Relaxed structures: amorphous Al35Si35K25Sr5 oxide

A learned potential made each cell by melting and quenching, and DFT then relaxed it at 0 K.

A cell of the glass, with its volume free (Al15K11O60Si15Sr2), relaxed in r2SCAN+rVV10:
103
Lattice="11.6571 0 0 0 11.6571 0 0 0 11.6571" pbc="T T T"
O 11.374 11.268 0.201
Al 10.207 7.049 0.392
Al 8.309 4.607 0.522
Al 11.344 4.094 0.608
O 5.409 7.017 0.651
O 4.181 9.319 0.865
O 11.35 5.846 1.043
Si 5.521 5.391 1.066
O 1.733 7.455 1.056
Al 1.157 10.751 1.052
O 9.686 3.666 1.235
O 8.048 10.936 1.434
O 2.762 11.471 1.355
K 3.534 2.678 1.467
O 7.015 5.047 1.622
O 0.859 3.371 1.66
O 10.227 8.225 1.697
Si 3.995 10.578 1.929
O 5.414 11.377 2.068
O 4.512 5.206 2.281
Al 0.789 6.58 2.259
O 6.488 8.958 2.506
O 0.689 9.942 2.479
Si 6.807 10.513 2.471
O 9.887 1.198 2.777
Al 9.756 2.904 2.85
Si 11.066 9.042 2.815
Al 9.057 11.375 2.832
Sr 4.488 7.516 3.04
Si 1.093 3.777 3.244
O 1.448 5.373 3.274
O 3.677 9.924 3.348
O 0.101 7.707 3.602
O 10.017 10.032 3.57
K 8.587 6.774 3.745
O 11.172 3.579 3.835
O 7.544 11.2 3.801
O 2.125 2.833 3.979
O 8.662 3.665 3.964
K 6.186 4.16 4.117
K 0.5 0.76 4.482
K 5.577 0.872 5.032
O 2.606 8.132 5
Al 3.727 9.432 5.02
Al 9.914 3.928 5.176
Al 0.935 7.795 5.29
O 5.23 8.519 5.288
O 7.855 8.107 5.817
O 9.919 5.498 5.853
Sr 9.321 10.002 5.92
O 0.039 9.161 6
O 3.876 10.842 5.983
O 10.116 2.517 6.183
Si 6.502 8.802 6.261
O 5.486 3.35 6.398
K 2.837 3.543 6.419
O 0.88 6.46 6.398
O 6.82 10.408 6.483
O 0.35 0.134 7.064
Al 11.021 6.003 7.102
Al 0.623 10.112 7.328
O 8.804 0.491 7.407
Si 9.27 2.064 7.469
Si 3.437 10.939 7.529
O 7.924 3.013 7.557
Si 6.266 2.784 7.656
O 2.284 9.803 7.747
O 3.007 0.81 7.794
O 6.086 1.174 7.809
K 3.068 7.227 7.834
O 5.998 8.329 7.81
Al 7.201 11.539 7.777
O 10.488 7.373 8.129
Al 1.297 1.101 8.191
O 1.029 2.815 8.32
O 10.939 4.785 8.34
O 4.59 10.434 8.605
O 10.138 2.294 8.843
K 8.25 5.52 8.785
Si 5.871 9.493 8.948
Si 11.362 3.417 9.045
O 11.469 9.67 8.955
O 5.823 3.517 9.054
O 7.175 10.427 9.143
Si 11.171 8.067 9.376
O 1.232 0.373 9.737
O 0.958 7.43 9.929
Al 0.355 10.736 10.331
K 3.807 0.542 10.429
O 5.681 8.753 10.38
O 11.494 3.643 10.636
Si 6.06 3.319 10.674
O 3.356 7.685 10.674
O 10.328 8.177 10.722
O 7.66 3.623 10.908
Si 1.84 8.005 11.198
K 9.071 1.203 11.301
O 5.541 2.001 11.346
O 5.228 4.618 11.33
O 1.525 9.618 11.259
Si 4.671 8.181 11.483
O 8.855 6.125 11.59
K 7.97 8.926 11.585

A cell of the glass, with its volume free (Al14K10O56Si14Sr2), relaxed in r2SCAN+rVV10:
96
Lattice="11.4784 0 0 0 11.4784 0 0 0 11.4784" pbc="T T T"
Si 2.68 10.376 0.025
O 6.228 10.518 0.013
O 3.738 0.202 0.091
O 3.506 8.984 0.149
Al 9.444 1.285 0.213
Sr 1.265 1.693 0.289
O 5.825 1.593 0.524
O 3.647 3.021 0.488
O 8.309 2.525 0.742
Si 6.763 2.9 0.728
K 2.983 6.109 0.945
O 1.623 10.527 1.216
Al 4.128 1.552 1.353
O 10.575 0.943 1.501
K 8.878 5.594 1.662
O 6.356 3.561 2.135
K 6.268 9.489 2.328
O 2.571 1.591 2.366
Si 10.084 0.139 2.845
O 4.804 0.719 2.831
O 8.617 10.983 2.807
Al 1.408 10.074 2.917
O 4.254 5.195 2.998
O 1.757 8.359 3.227
Si 5.633 4.51 3.347
O 11.291 10.675 3.35
O 6.818 5.649 3.493
Si 3.328 0.791 3.595
Sr 7.123 1.347 3.674
O 11.427 6.502 3.651
O 9.998 4.088 3.761
O 2.63 10.857 3.892
O 9.823 1.378 3.965
K 2.262 4.032 4.214
Si 0.953 7.551 4.369
O 5.585 3.429 4.559
Al 10.26 5.634 4.604
O 8.9 6.669 4.645
O 6.692 8.145 4.594
Si 10.186 2.759 4.674
Si 7.283 6.674 4.712
O 3.384 1.687 4.924
K 4.194 7.368 4.928
K 9.165 9.411 5.108
O 0.22 8.652 5.339
O 0.187 2.802 5.414
O 1.798 6.649 5.466
O 6.161 0.998 5.737
Al 4.914 2.191 5.658
O 6.766 5.866 6.03
K 1.17 0.45 6.065
O 9.311 2.992 6.067
O 10.964 5.322 6.252
Al 10.808 3.638 6.757
Al 0.839 6.284 6.922
Si 0.376 9.072 6.962
O 4.325 2.753 7.218
K 6.069 10.149 7.152
O 1.917 9.568 7.255
O 10.782 10.189 7.263
O 4.639 6.155 7.491
Si 6.267 6.062 7.55
K 7.376 2.192 7.761
O 0.213 7.652 7.759
O 3.48 0.279 7.866
O 1.846 5.31 7.991
O 6.87 7.417 8.185
Si 3.66 1.799 8.324
O 11.33 3.405 8.362
O 6.763 4.793 8.452
Al 2.808 10.299 8.54
Al 3.409 5.939 8.656
O 2.232 2.316 8.917
Al 1.705 3.956 9.163
O 4.287 9.548 9.158
O 6.729 0.149 9.405
O 4.707 1.872 9.64
O 3.462 4.53 9.728
O 3.115 7.254 9.73
O 9.212 4.053 9.84
K 10.645 9.583 9.826
Si 10.676 3.421 9.879
Al 7.653 4.835 9.941
Al 7.138 7.659 9.906
O 7.982 9.174 9.939
O 1.915 10.549 10.075
Si 4.193 8.346 10.251
O 10.575 1.945 10.52
Al 4.538 3.423 10.545
Si 7.497 10.608 10.469
Al 5.397 0.403 10.63
O 0.564 4.071 10.568
O 7.942 6.336 10.701
O 5.563 7.661 10.677
O 6.34 3.871 10.921
O 8.827 11.323 11.03

A cell of the glass, with its volume free (Al14K10O56Si14Sr2), relaxed in r2SCAN+rVV10:
96
Lattice="11.6494 0 0 0 11.6494 0 0 0 11.6494" pbc="T T T"
O 8.538 9.622 0.301
Al 3.374 2.216 0.438
Si 5.304 0.115 0.475
Al 8.256 11.339 0.502
O 1.596 7.432 0.661
Sr 0.604 11.422 0.695
O 4.953 1.679 0.79
O 2.859 3.925 0.833
O 10.008 3.744 1.173
O 6.735 11.557 1.228
O 4.323 10.726 1.324
O 2.208 1.377 1.427
O 9.452 0.198 1.669
Si 1.181 6.87 2.149
O 11.345 6.205 2.199
Si 2.209 4.151 2.343
K 7.638 2.307 2.472
Al 10.842 4.504 2.489
O 11.146 10.025 2.523
O 0.705 3.674 2.589
O 2.315 5.767 2.59
K 6.807 9.2 2.575
Al 3.84 10.666 2.979
O 2.06 10.919 3.012
Si 9.962 11.062 2.991
Al 2.384 1.175 3.135
O 1.357 8.086 3.166
O 3.084 3.253 3.394
Al 0.891 9.71 3.574
O 4.02 0.676 3.724
O 9.711 4.501 3.843
O 8.796 10.287 3.796
O 10.695 0.5 3.903
O 4.62 9.519 3.942
K 10.13 7.757 4.246
O 1.507 1.605 4.589
O 6.169 1.658 4.772
Al 11.542 1.257 5.141
Al 2.47 3.052 5.084
Si 4.686 1.108 5.196
O 0.522 9.571 5.217
Si 9.657 3.846 5.325
K 2.368 7.047 5.388
Al 8.365 10.497 5.54
O 10.836 2.755 5.551
O 8.182 3.167 5.601
Al 5.165 9.76 5.59
O 1.585 4.344 5.723
O 6.877 9.634 5.731
O 3.79 2.253 5.918
O 8.252 0.549 5.97
Si 7.253 1.813 6.028
O 4.707 11.428 6.124
O 9.653 9.722 6.413
O 10.189 4.859 6.492
O 4.303 8.578 6.535
O 0.031 0.312 6.649
Al 11.323 10.132 6.605
Al 0.255 4.169 6.871
O 6.432 2.024 7.385
O 0.592 2.672 7.828
K 10.322 7.323 7.8
O 0.664 5.528 7.925
Si 0.267 1.132 8.093
O 2.702 7.23 8.052
Si 3.907 8.403 8.088
O 0.338 9.493 8.055
K 8.679 2.973 8.31
K 4.943 5.276 8.466
Sr 4.249 0.864 8.606
K 7.104 9.719 8.638
O 3.238 9.813 8.632
O 10.41 0.985 8.761
O 1.392 0.305 8.937
Si 1.687 6.26 8.887
O 5.09 7.876 9.011
Al 1.564 10.173 9.018
O 9.137 8.448 9.675
O 2.618 5.271 9.773
O 0.739 7.174 9.863
Si 9.999 0.642 10.28
O 9.578 3.865 10.284
O 3.015 2.475 10.393
O 8.443 0.615 10.649
O 10.511 10.753 10.609
O 5.208 11.402 10.566
Al 2.093 3.937 10.748
O 1.482 9.588 10.74
Si 9.706 9.283 10.87
Si 0.776 8.171 11.12
O 0.44 3.972 11.162
K 4.125 8.861 11.187
O 10.86 1.648 11.252
Si 10.612 3.337 11.346
K 9.449 6.18 11.286
O 10.916 8.446 11.64

A cell of the glass, with its volume free (Al14K10O56Si14Sr2), relaxed in r2SCAN+rVV10:
96
Lattice="11.2095 0 0 0 11.2095 0 0 0 11.2095" pbc="T T T"
K 3.103 10.587 0.235
O 9.968 2.781 0.512
Si 3.117 3.097 0.53
O 6.253 6.334 0.517
Si 0.885 7.687 0.572
Si 6.497 9.846 0.602
O 1.786 2.214 0.733
O 2.443 7.99 0.691
K 6.553 3.675 0.982
O 7.591 8.736 1.027
O 8.822 6.433 1.199
Si 7.356 7.091 1.37
K 9.655 10.318 1.633
O 5.689 10.496 1.863
O 3.884 3.214 2.024
Si 9.865 3.367 2.034
O 0.078 7.525 1.973
O 10.824 4.687 2.27
Al 10.099 6.293 2.38
O 8.437 3.649 2.63
O 10.624 2.065 2.837
O 6.906 7.133 2.937
O 3.935 0.782 3.106
Si 4.337 2.365 3.35
Si 4.963 10.687 3.292
O 5.975 2.44 3.5
O 8.298 1.083 3.749
O 9.414 6.677 4.049
K 4.588 6.822 4.044
O 4.302 9.433 3.968
Si 9.854 1.419 4.098
K 1.195 3.744 4.058
O 8.63 9.309 4.063
Al 7.879 7.731 4.232
O 10.529 11.145 4.348
O 6.061 0.041 4.398
Si 6.893 1.448 4.44
K 1.873 10.071 4.558
O 3.728 2.989 4.702
Si 9.808 9.817 5.033
K 8.068 4.525 5.163
O 10.976 8.724 5.235
O 9.948 2.417 5.317
Al 10.363 7.081 5.539
O 6.759 7.706 5.586
O 6.998 1.928 5.971
O 0.183 5.823 6.064
Al 4.046 3.728 6.284
O 2.872 5.128 6.255
Sr 5.428 9.88 6.282
O 9.126 10.286 6.446
O 5.594 4.544 6.552
O 9.168 7.409 6.746
O 0.813 3.172 6.872
O 3.093 10.383 6.866
Al 10.429 2.545 6.99
Al 1.214 4.798 6.961
Al 7.504 7.531 7.191
O 2.123 7.937 7.157
Al 2.982 6.47 7.47
O 10.638 0.911 7.609
Al 7.605 2.222 7.593
O 3.918 2.774 7.716
O 8.981 3.236 7.694
Si 9.504 11.023 7.831
Si 5.743 5.419 7.937
O 4.627 6.62 7.911
Si 2.584 9.31 7.915
O 7.23 5.998 8.016
K 2.01 1.276 8.199
O 6.664 8.728 8.162
O 8.112 0.564 8.271
O 1.827 5.551 8.516
K 10.95 7.496 8.542
O 5.383 10.993 8.792
O 1.353 9.914 8.856
O 6.504 2.245 9.017
O 3.701 8.822 8.995
O 9.966 10.016 9.031
Al 4.853 2.949 9.158
Al 5.376 9.303 9.173
O 5.341 4.624 9.304
Al 6.766 0.528 9.462
O 0.524 3.49 9.825
Si 0.142 10.22 9.906
K 8.933 4.811 9.955
Al 1.362 4.958 10.162
O 0.236 0.482 10.541
O 4.173 2.407 10.698
Sr 4.194 6.756 10.745
O 0.572 6.398 10.793
O 5.404 9.086 10.904
Al 0.266 2.224 10.999
O 0.145 9.047 11.032
O 7.199 11.083 11.017
O 2.782 4.609 11.197

A cell of the glass, with its volume free (Al14K10O56Si14Sr2), relaxed in r2SCAN+rVV10:
96
Lattice="11.1935 0 0 0 11.1935 0 0 0 11.1935" pbc="T T T"
Si 4.052 3.754 0.013
K 1.908 10.386 0.227
O 2.448 3.594 0.535
O 4.351 5.324 0.462
O 11.068 8.454 0.529
O 9.076 5.813 0.633
Si 1.019 2.849 0.651
O 5.096 2.793 0.729
K 9.076 1.851 0.937
O 5.943 9.924 0.874
O 6.468 7.164 0.954
O 11.034 3.8 1.157
O 1.133 1.587 1.704
Al 10.184 5.19 1.817
Si 0.072 7.938 2.022
Al 5.856 8.539 1.961
O 0.288 6.344 2.104
K 6.528 4.696 2.269
K 5.085 0.787 2.358
O 1.423 8.519 2.663
O 2.604 10.942 2.779
K 3.063 5.958 2.875
O 9.921 8.35 2.897
O 4.351 8.642 2.852
O 7.241 8.699 3.041
Si 1.572 0.921 3.105
O 8.947 10.821 3.052
Al 2.834 9.293 3.347
O 9.42 4.89 3.352
Si 8.667 9.234 3.436
O 9.439 2.173 3.714
O 0.193 0.389 3.866
Si 9.754 0.654 4.037
O 2.271 1.937 4.134
O 5.245 6.25 4.408
O 3.897 3.999 4.516
Al 9.875 3.722 4.555
K 7.927 6.479 5.003
K 0.021 7.534 5.076
O 8.75 9.106 5.077
O 2.555 9.216 5.061
Si 3.358 2.599 5.184
O 0.277 3.586 5.224
O 6.467 4.092 5.174
Si 5.052 4.934 5.249
O 4.589 1.559 5.259
O 9.421 0.289 5.606
K 5.282 8.53 5.663
O 6.784 10.786 5.809
O 8.9 3.907 6.012
Si 8.306 10.333 6.131
Sr 0.589 1.391 6.216
Al 5.784 0.956 6.427
Si 7.387 3.583 6.442
O 2.493 2.984 6.501
Si 2.258 9.222 6.639
O 7.082 2.066 6.768
Al 0.97 4.18 6.781
O 4.729 5.07 6.841
O 11.095 5.675 6.846
O 0.935 10.225 6.929
O 1.739 7.784 7.089
O 7.122 7.312 7.547
O 3.54 9.684 7.464
O 8.531 9.79 7.616
O 7.132 4.502 7.772
O 4.931 0.818 7.894
Al 0.961 6.524 7.925
O 0.118 3.178 8.017
O 2.071 5.155 7.993
Al 3.745 4.836 8.314
Al 6.248 5.969 8.259
O 10.734 0.725 8.446
Si 0.659 10.723 8.501
Sr 9.426 4.972 8.614
Al 7.652 8.623 8.603
Al 3.742 11.028 8.597
O 2.038 0.238 8.902
O 4.63 6.208 9.03
Si 10.728 2.214 9.182
O 0.051 6.772 9.381
O 0.13 9.551 9.405
K 6.434 2.18 9.491
O 6.33 9.252 9.499
O 4.014 3.647 9.574
O 9.295 2.715 9.653
O 6.868 6.013 9.98
O 8.752 8.004 9.973
Al 10.526 8.184 10.096
O 4.208 10.674 10.238
O 0.548 2.102 10.478
Al 5.232 6.569 10.745
Si 5.232 9.509 10.653
O 4.374 8.127 10.94
K 2.038 6.464 11.035
Al 7.907 6.841 11.13

A cell of the glass, with its volume free (Al14K10O56Si14Sr2), relaxed in r2SCAN+rVV10:
96
Lattice="11.3015 0 0 0 11.3015 0 0 0 11.3015" pbc="T T T"
Al 0.101 10.985 0.109
Sr 1.22 7.774 0.156
K 8.793 8.778 0.25
O 3.081 2.148 0.32
O 5.733 6.945 0.337
O 6.854 4.546 0.496
K 9.903 4.63 0.883
O 3.734 8.734 0.884
Al 3.129 10.337 0.853
O 5.611 2.32 1.215
O 1.385 10.264 1.276
O 10.238 11.007 1.401
Si 4.114 1.692 1.492
O 0.779 5.943 1.503
O 4.192 0.118 1.734
O 8.405 2.268 1.685
Si 6.079 3.835 1.697
O 4.677 4.595 2.059
K 7.557 11.206 2.138
O 10.825 8.461 2.298
Al 0.022 10.173 2.528
O 3.702 2.342 2.953
O 2.224 4.446 3.043
Si 1.368 5.877 2.991
Si 8.278 2.877 3.134
O 6.918 3.875 3.082
Si 3.716 3.987 3.241
O 9.134 6.627 3.441
O 2.33 7.126 3.414
O 9.569 3.747 3.533
Si 9.93 8.032 3.59
O 8.824 9.299 3.622
O 0.295 5.549 4.157
O 0.331 10.63 4.16
O 7.82 1.859 4.331
Al 9.918 5.279 4.279
K 0.67 2.248 4.353
O 4.32 4.139 4.718
O 6.697 10.348 4.674
Sr 5.308 1.51 4.865
K 6.649 6.06 4.889
Al 3.011 7.572 4.967
O 10.777 8.115 4.958
Si 8.245 9.932 5.013
O 4.717 7.997 5.152
Al 0.326 9.532 5.549
O 4.219 10.704 5.52
Al 5.469 9.475 5.602
O 9.079 11.153 5.648
O 2.131 9.104 5.692
O 9.44 5.17 5.931
Al 8.35 1.415 5.959
O 2.729 6.211 6.016
O 8.144 8.663 6.025
Al 3.321 4.582 6.173
O 2.184 3.255 6.387
Si 2.933 10.362 6.473
O 2.036 0.405 6.647
O 9.303 2.628 6.794
O 6.887 1.163 6.853
O 7.185 4.291 6.889
K 0.311 6.356 6.878
Si 8.801 4.187 7.043
O 4.459 1.664 7.139
O 11.213 9.635 7.244
Al 2.746 1.913 7.319
O 6.126 9.308 7.373
O 4.4 4.591 7.519
Si 7.683 8.689 7.597
K 4.325 7.121 7.943
O 3.524 9.8 7.864
K 11.06 0.879 8.044
Si 5.798 1.439 8.033
O 7.676 7.155 8.049
Al 5.966 4.313 8.14
O 9.25 4.741 8.517
O 8.65 9.562 8.552
Al 10.408 9.108 8.689
Al 5.021 9.975 8.736
O 6.118 2.749 8.914
O 2.44 2.023 9.037
Al 8.938 6.404 9.034
O 5.707 0.214 9.071
O 10.383 7.385 9.105
O 6.02 5.432 9.483
O 5.216 8.824 9.984
K 3.454 4.414 10.187
O 11.019 9.84 10.173
Si 2.3 1.247 10.432
O 3.286 6.958 10.383
K 7.864 1.969 10.56
O 2.964 11.077 10.556
O 8.228 6.383 10.671
O 0.711 1.183 10.773
Si 6.694 5.889 10.852
Si 4.458 7.838 11.034
